Relaxed surfaces of As2Sb8Al5Ga4In (P2)

Miller indices refer to the conventional cell with roughly a = 9.6 Å, b = 6.1 Å, c = 9.6 Å, beta = 90.0°. A slab's termination, or an adsorbate's site, needn't be the most stable one. Unless it was free, the lattice is the bulk crystal's, which may come from another functional.

A (20-1) slab (15 Al, 6 As, 12 Ga, 3 In and 24 Sb atoms), relaxed in r2SCAN with the first 20 atoms held:
60
Lattice="6.0981 0 0 0 21.5506 0 0 0 25.3278" pbc="T T F"
Ga 4.671 8.633 11.477
Sb 3.075 10.763 11.526
Al 4.487 17.127 11.546
Sb 2.989 2.019 11.565
In 4.591 4.306 11.563
Sb 2.989 6.592 11.56
Al 4.487 13.035 11.58
As 3.078 15.081 11.563
Sb 3.075 19.399 11.6
Ga 4.671 21.529 11.648
Ga 1.63 15.056 13.594
Sb 0.096 17.227 13.583
As 6.064 0 13.716
Al 1.428 2.012 13.734
Sb 0.002 8.592 13.722
Al 1.545 10.775 13.716
Sb 0.002 12.959 13.711
Al 1.428 19.539 13.699
Ga 1.63 6.495 13.839
Sb 0.096 4.324 13.85
Sb 2.819 10.55 6.989
Sb 2.742 15.243 6.996
Sb 2.877 19.464 6.956
As 2.923 2.131 7.144
Sb 2.932 6.427 7.057
In 4.132 12.927 7.675
Ga 4.183 17.311 7.714
Al 4.081 0.111 7.784
Al 4.078 4.156 7.804
Ga 4.252 8.536 7.869
Ga 1.655 2.111 9.266
Sb 0.14 4.293 9.269
Al 1.493 6.598 9.318
Al 1.506 10.625 9.339
Al 1.613 19.408 9.33
Sb 0.043 0.014 9.425
As 0.023 8.611 9.445
Sb 0.051 17.22 9.449
Sb 0.118 12.916 9.525
Ga 1.672 15.086 9.455
Ga 4.694 0.04 15.843
Sb 3.113 2.181 15.824
As 3.122 6.484 15.844
Sb 3.042 14.968 15.849
Sb 3.047 19.497 15.829
Al 4.554 8.518 15.939
Sb 3.1 10.765 15.897
Al 4.562 4.444 15.979
Ga 4.691 12.9 15.98
In 4.711 17.222 16.003
Ga 1.228 6.511 17.403
Al 1.086 2.153 17.507
Al 0.997 10.905 17.476
Al 1.036 14.94 17.562
Ga 1.15 19.381 17.632
As 5.907 12.918 18.137
Sb 5.968 8.618 18.222
Sb 5.991 4.403 18.267
Sb 5.865 21.536 18.253
Sb 6.074 17.185 18.514

A (10-1) slab (20 Al, 8 As, 16 Ga, 4 In and 32 Sb atoms), relaxed in r2SCAN:
80
Lattice="12.1962 0 0 0 13.6377 0 0 0 27.9533" pbc="T T F"
Sb 0.001 0.916 7.512
Sb 2.715 7.944 7.603
Sb 6.239 1.713 7.832
Sb 9.723 8.544 8.026
In 3.443 10.684 8.031
Ga 1.151 12.26 8.167
Sb 9.072 3.995 8.742
Ga 4.377 6.475 8.978
Ga 7.256 13.385 9.028
Sb 6.13 10.97 9.069
Sb 3.206 4.058 9.248
Ga 10.455 6.252 9.181
Sb 11.724 10.336 9.186
Al 1.751 1.722 9.263
Al 10.589 1.836 9.608
Al 1.402 8.543 9.89
Al 7.719 8.843 9.877
Al 4.841 2.029 10.045
As 6.264 6.866 10.515
As 9.211 13.586 10.536
As 3.199 0.184 10.662
As 0.094 6.679 10.776
Al 7.74 4.824 10.946
Al 4.557 11.738 11.125
Al 10.531 11.606 11.232
Al 1.616 4.806 11.261
Sb 0.174 2.572 11.596
Sb 3.076 9.565 11.768
Sb 6.425 2.755 12.01
Sb 9.134 9.513 12.055
Ga 7.873 0.603 12.535
Ga 4.793 7.594 12.481
Ga 1.73 0.649 12.614
Ga 10.825 7.489 12.628
Sb 9.144 5.533 13.122
Sb 0.035 12.295 13.21
Sb 6.153 12.309 13.21
Sb 3.168 5.637 13.264
In 10.804 3.393 13.86
Al 1.543 10.217 13.862
In 4.706 3.453 14.093
Al 7.641 10.267 14.091
Sb 9.266 1.208 14.689
Sb 0.055 8.175 14.743
Sb 6.133 8.189 14.743
Sb 3.045 1.313 14.831
Ga 7.828 6.197 15.339
Ga 4.727 12.994 15.325
Ga 1.775 6.243 15.419
Ga 10.891 12.89 15.472
Sb 0.326 4.091 15.943
Sb 3.036 10.971 15.898
Sb 9.174 10.918 16.185
Sb 6.272 4.274 16.358
Al 7.714 2.04 16.692
Al 4.433 8.878 16.722
Al 10.655 8.746 16.828
Al 1.642 2.022 17.007
As 6.192 0.167 17.178
As 9.297 6.662 17.291
As 3.112 6.898 17.417
As 0.166 13.617 17.438
Al 10.939 4.817 17.908
Al 1.621 11.64 18.076
Al 7.5 11.941 18.064
Al 4.491 5.01 18.346
Sb 9.304 2.788 18.705
Al 7.849 5.124 18.691
Ga 4.357 0.594 18.773
Sb 5.626 10.148 18.768
Ga 1.158 7.098 18.926
Sb 0.032 9.514 18.884
Ga 10.475 0.371 18.976
Sb 2.974 2.851 19.211
Ga 7.249 8.224 19.786
In 9.542 9.8 19.922
Sb 3.625 11.94 19.928
Sb 0.141 5.133 20.121
Sb 8.813 12.54 20.35
Sb 6.099 5.93 20.442

A (20-1) slab (30 Al, 12 As, 24 Ga, 6 In and 48 Sb atoms), relaxed in r2SCAN with the first 56 atoms held:
120
Lattice="6.0981 0 0 0 43.1012 0 0 0 27.2735" pbc="T T F"
Ga 1.63 6.445 11.489
Sb 0.096 8.616 11.477
Ga 1.63 27.995 11.489
Sb 0.096 30.167 11.477
Al 1.545 2.164 11.611
Sb 0.002 4.347 11.606
Al 1.428 10.928 11.594
As 6.064 12.94 11.611
Al 1.428 14.951 11.629
Sb 0.002 21.532 11.616
Al 1.545 23.715 11.611
Sb 0.002 25.898 11.606
Al 1.428 32.479 11.594
As 6.064 34.49 11.611
Al 1.428 36.502 11.629
Sb 0.002 43.082 11.616
Sb 0.096 17.263 11.745
Ga 1.63 19.434 11.734
Sb 0.096 38.814 11.745
Ga 1.63 40.985 11.734
Ga 4.671 12.962 13.68
Sb 3.075 15.092 13.728
Al 4.487 21.455 13.748
Ga 4.671 34.512 13.68
Sb 3.075 36.642 13.728
Al 4.487 43.006 13.748
Sb 3.075 2.176 13.802
Sb 2.989 6.347 13.768
In 4.591 8.634 13.765
Sb 2.989 10.921 13.762
Al 4.487 17.364 13.782
As 3.078 19.409 13.765
Sb 3.075 23.727 13.802
Sb 2.989 27.898 13.768
In 4.591 30.185 13.765
Sb 2.989 32.472 13.762
Al 4.487 38.914 13.782
As 3.078 40.96 13.765
Ga 4.671 4.306 13.85
Ga 4.671 25.857 13.85
Sb 0.096 0.005 15.785
Ga 1.63 19.384 15.796
Sb 0.096 21.556 15.785
Ga 1.63 40.935 15.796
Al 1.428 2.317 15.901
As 6.064 4.329 15.919
Al 1.428 6.34 15.936
Sb 0.002 12.921 15.924
Al 1.545 15.104 15.919
Sb 0.002 17.287 15.914
Al 1.428 23.867 15.901
As 6.064 25.879 15.919
Al 1.428 27.891 15.936
Sb 0.002 34.471 15.924
Al 1.545 36.654 15.919
Sb 0.002 38.838 15.914
Sb 6.067 38.885 6.826
Sb 5.978 4.427 7.107
Sb 6.074 8.75 7.087
Sb 5.951 25.863 7.103
Sb 5.99 30.088 7.058
Sb 5.872 34.513 7.062
As 5.914 0.08 7.187
As 5.779 21.561 7.187
Sb 0.696 13.595 7.652
Ga 1.149 36.677 7.692
Al 0.999 2.114 7.839
Al 0.937 23.545 7.844
Al 1.09 32.342 7.819
Al 1.031 41.144 7.762
Ga 1.25 6.561 7.907
Ga 1.224 27.972 7.92
Al 1.232 10.983 7.958
Al 0.566 19.52 8.15
In 4.911 17.475 9.137
Ga 4.691 0.067 9.343
Al 4.6 8.518 9.344
Sb 2.873 14.898 9.304
Al 4.563 30.046 9.349
In 4.695 38.832 9.329
Sb 3.1 2.207 9.426
Al 4.554 4.458 9.384
Sb 2.906 19.467 9.428
Ga 4.566 21.565 9.367
Sb 3.051 23.736 9.415
Al 4.544 25.969 9.388
As 3.132 6.497 9.481
Ga 4.811 13.046 9.486
As 3.116 28.005 9.481
Sb 3.118 32.316 9.505
Ga 4.707 34.459 9.478
Sb 3.045 36.547 9.496
Sb 3.04 41.099 9.477
Sb 3.283 10.817 9.562
Sb 0.117 8.661 16.06
Ga 1.646 10.84 16.06
Sb 0.174 30.25 16.053
Ga 1.733 32.459 16.086
Ga 4.166 4.414 17.459
Al 4.043 8.787 17.516
Al 4.033 12.836 17.549
Ga 4.169 25.951 17.47
In 4.092 0.038 17.62
Ga 4.11 17.187 17.622
In 4.091 21.563 17.62
Al 4.196 30.284 17.658
Ga 4.093 38.794 17.735
As 3.21 32.461 18.126
Sb 2.854 6.528 18.228
As 2.893 10.807 18.198
Al 4.736 34.499 18.171
Sb 2.856 36.43 18.233
Sb 2.732 2.387 18.28
Sb 2.795 15.03 18.322
Sb 2.675 19.264 18.286
Sb 2.734 23.92 18.277
Sb 2.865 28.068 18.252
Sb 2.631 40.87 18.312
Ga 0.972 32.484 19.45
Sb 0.713 35.147 19.878

A (12-3) slab (25 Al, 10 As, 20 Ga, 5 In and 40 Sb atoms), relaxed in r2SCAN with the first 20 atoms held:
100
Lattice="14.939 0 0 -4.962 17.5911 0 0 0 23.233" pbc="T T F"
Al 6.16 4.345 11.519
Al 13.614 4.367 11.478
Sb 3.652 10.533 11.517
Sb 11.222 0.008 11.645
In 1.234 0.901 11.639
Al 8.702 0.903 11.642
Sb 8.72 3.575 11.63
Sb 1.255 3.694 11.634
Sb 11.187 10.571 11.611
Ga 1.222 11.572 11.644
As 1.269 14.064 11.603
As 8.712 14.101 11.647
Al -1.076 14.894 11.639
Al 6.37 14.927 11.612
Sb -1.27 7.032 11.66
Ga 3.634 7.888 11.748
Ga 11.159 7.914 11.747
Ga 8.739 11.607 11.655
Sb -1.093 17.565 11.651
Sb 6.138 6.994 11.755
Sb 6.177 7.029 6.887
Sb 11.39 0.171 7.025
Sb 3.946 0.355 7.01
Sb 1.299 3.682 7.098
Sb 8.781 3.654 7.1
Sb -1.154 7.152 7.071
Sb 1.662 14.128 7.058
Sb 8.96 14.19 7.085
As 3.887 10.587 7.184
As 11.321 10.629 7.21
In -0.841 15.228 7.683
Al 9.069 1.128 7.8
Al 1.574 1.166 7.795
Ga 4.046 8.244 7.833
Al 1.778 11.604 7.831
Al 9.204 11.666 7.818
Al 6.615 15.223 7.785
Ga 6.432 4.599 7.898
Ga -1.01 4.656 7.937
Ga 11.563 8.302 7.882
Al -2.57 11.377 9.313
Al 4.898 11.397 9.281
Ga 4.945 1.011 9.414
Ga 12.37 0.981 9.4
Al 10.046 4.307 9.391
Al 2.569 4.353 9.38
Al -0.062 7.906 9.42
In 7.356 7.855 9.358
Sb 9.856 17.538 9.388
As 4.932 3.52 9.515
As 12.41 3.492 9.472
Sb 2.466 7.014 9.528
Sb 10.024 6.976 9.532
Sb -0.019 10.581 9.458
Sb 7.451 10.666 9.482
Sb 4.961 14.066 9.49
Ga 2.421 14.904 9.511
Ga 9.85 14.871 9.526
Sb 2.447 17.588 9.493
Sb -2.55 14.035 9.552
Sb 12.368 3.503 13.684
Sb -0.023 10.539 13.747
Al 2.372 14.917 13.703
Sb 7.429 0 13.817
Sb 4.941 3.521 13.751
As 2.439 7.046 13.789
As 9.944 7.015 13.763
Sb 7.54 10.494 13.761
Sb -2.527 14.069 13.755
Sb 4.941 14.173 13.753
Al 9.848 14.89 13.753
Ga 4.921 0.871 13.934
Ga 12.324 0.868 13.93
Ga 2.471 4.533 13.884
Ga 9.908 4.504 13.863
Al 7.578 7.816 13.892
Al 0.069 7.856 13.873
Al -2.555 11.395 13.889
In 4.874 11.359 13.947
Sb 9.868 17.552 13.936
Al 11.461 8.158 15.316
Al 1.757 1.069 15.426
Al 9.186 1.121 15.432
Al 6.624 4.663 15.439
Al 3.971 8.106 15.379
Ga -0.908 15.31 15.395
Ga 6.533 15.395 15.43
In -0.831 4.647 15.548
Ga 1.53 11.685 15.51
Ga 9.038 11.739 15.485
As 3.878 0.057 16.024
As 11.312 0.144 16.074
Sb 1.39 14.243 16.12
Sb 8.941 3.658 16.218
Sb 6.338 7.173 16.195
Sb -1.127 7.335 16.228
Sb 11.3 10.637 16.231
Sb 8.811 14.261 16.165
Sb 1.651 3.592 16.26
Sb 3.705 10.528 16.417

A (321) slab (25 Al, 10 As, 20 Ga, 5 In and 40 Sb atoms), relaxed in r2SCAN with the first 20 atoms held:
100
Lattice="14.9167 0 0 -5.0024 17.5985 0 0 0 23.2473" pbc="T T F"
Al 3.776 2.676 11.489
Al 11.278 2.698 11.483
Sb 8.759 3.589 11.506
Sb 1.248 3.54 11.604
Sb -1.272 6.893 11.636
Sb 6.189 7.014 11.627
In -1.268 9.686 11.627
Al 6.189 9.688 11.629
Sb 3.669 10.577 11.61
Sb 11.017 10.622 11.608
Ga 3.587 13.237 11.649
Ga 11.023 13.28 11.613
As 1.232 14.056 11.59
As 8.664 14.092 11.634
Al 1.196 16.542 11.609
Al 8.69 16.576 11.616
Sb 3.747 0.005 11.655
Ga 8.729 6.227 11.717
Sb 11.259 0.041 11.756
Ga 1.286 6.193 11.765
Sb 11.186 0.063 6.824
Sb 1.103 3.245 7.038
Sb -1.654 7.02 7.001
Sb 5.979 6.953 7.037
Sb -1.398 17.538 7.016
Sb 8.561 3.414 7.072
Sb 1.103 13.901 7.078
Sb 8.499 13.918 7.13
As 3.606 10.431 7.167
As 11.024 10.522 7.207
In 0.813 5.935 7.722
Al 8.373 16.494 7.727
Ga 10.934 2.478 7.84
Al 8.284 5.931 7.832
Ga -1.773 9.526 7.829
Ga 5.73 9.47 7.835
Al 3.388 12.761 7.825
Al 0.881 16.438 7.757
Ga 3.462 2.416 7.898
Al 10.812 12.849 7.851
Al 2.578 9.735 9.297
Al 9.985 9.739 9.296
Sb 0.061 10.635 9.335
In 5.054 16.821 9.316
Ga -0.071 2.72 9.398
Ga 7.342 2.76 9.377
As 12.467 3.525 9.45
Al 12.436 6.029 9.374
Al 5.007 6.055 9.385
Al -2.453 16.788 9.38
Sb 0.014 0.041 9.502
Sb 7.387 0.088 9.489
As 4.969 3.554 9.474
Sb 9.969 7.071 9.513
Sb 7.464 10.585 9.46
Ga 7.533 13.246 9.542
Ga 0.07 13.285 9.483
Sb 4.982 14.006 9.499
Sb -2.481 14.113 9.483
Sb 2.545 7.082 9.586
Sb 12.424 3.547 13.737
Sb 4.886 3.599 13.737
As 9.98 7.044 13.729
Al 0.101 13.307 13.715
Al 7.525 13.278 13.73
Sb -2.448 14.149 13.692
Sb 0.004 0.008 13.791
As 2.511 7.072 13.775
Sb 7.495 10.584 13.774
Sb 4.974 14.111 13.758
Sb 2.462 17.529 13.778
Al 0.044 2.686 13.859
In 7.558 2.742 13.922
Ga 12.348 6.196 13.867
Ga 4.884 6.256 13.85
Al 9.958 9.542 13.854
Al 2.535 9.574 13.869
Sb 0.087 10.63 13.885
Ga -2.467 16.794 13.922
Ga 4.988 16.766 13.963
Al 0.995 5.915 15.303
Al 8.482 5.979 15.345
Al 3.348 2.244 15.387
Al 10.845 2.302 15.444
Al 3.311 12.943 15.442
Ga 8.155 16.58 15.441
Ga -1.594 9.404 15.469
Ga 5.844 9.453 15.46
In 10.755 12.935 15.538
Ga 0.74 16.515 15.455
As -1.405 17.51 16.046
Sb -1.335 6.892 16.142
Sb 6.111 6.931 16.139
As 6.015 17.552 16.074
Sb 1.127 3.422 16.203
Sb 3.54 10.414 16.228
Sb 0.984 14 16.169
Sb 8.277 14.069 16.197
Sb 10.976 10.232 16.251
Sb 8.721 3.553 16.397

A (102) slab (15 Al, 6 As, 12 Ga, 3 In and 24 Sb atoms), relaxed in r2SCAN with the first 20 atoms held:
60
Lattice="6.0981 0 0 0 21.5369 0 0 0 25.368" pbc="T T F"
Al 4.487 10.758 11.48
Sb 0.096 4.146 11.603
In 4.591 6.434 11.589
Sb 0.096 8.721 11.576
Sb 0.002 12.89 11.561
Ga 4.671 15.134 11.607
As 6.064 17.202 11.589
Ga 4.671 19.27 11.572
Sb 0.002 21.514 11.618
Al 4.487 2.109 11.699
Al 1.428 17.18 13.601
Sb 2.989 19.349 13.613
Ga 1.63 0.09 13.715
As 3.078 2.122 13.744
Al 1.545 12.89 13.744
Sb 3.075 15.081 13.737
Ga 1.63 4.153 13.774
Sb 3.075 10.699 13.752
Sb 2.989 6.431 13.876
Al 1.428 8.6 13.888
Sb 0.205 0.074 6.985
Sb 0.287 12.694 7.019
Sb 0.344 17.354 7.009
Sb 0.154 8.555 7.066
As 0.109 4.272 7.184
In 5.032 15.053 7.691
Ga 5.069 2.232 7.828
Ga 5.073 6.324 7.824
Al 5.019 19.434 7.752
Al 4.918 10.676 7.888
Al 1.408 4.267 9.271
Sb 2.939 6.449 9.306
Ga 1.575 8.73 9.338
Ga 1.554 12.78 9.38
Al 1.478 21.524 9.357
Sb 3.024 2.161 9.462
As 3.043 10.753 9.453
Al 1.375 17.206 9.494
Sb 3.025 19.331 9.468
Sb 2.96 15.04 9.551
Sb 0.031 0.078 15.85
Al 4.444 2.159 15.861
Sb 6.062 4.291 15.865
As 6.042 8.587 15.887
Sb 6.071 12.86 15.91
Sb 0.029 17.07 15.873
Ga 4.606 6.53 15.999
Ga 4.611 10.635 15.961
Al 4.47 14.997 16.036
In 4.477 19.336 16.028
Al 1.844 8.611 17.434
Ga 2.051 12.976 17.502
Al 1.989 4.261 17.552
Ga 2.023 17.056 17.576
Al 1.945 21.473 17.644
As 3.22 15.011 18.159
Sb 3.31 2.101 18.296
Sb 3.207 6.5 18.294
Sb 3.22 10.731 18.253
Sb 3.11 19.262 18.54
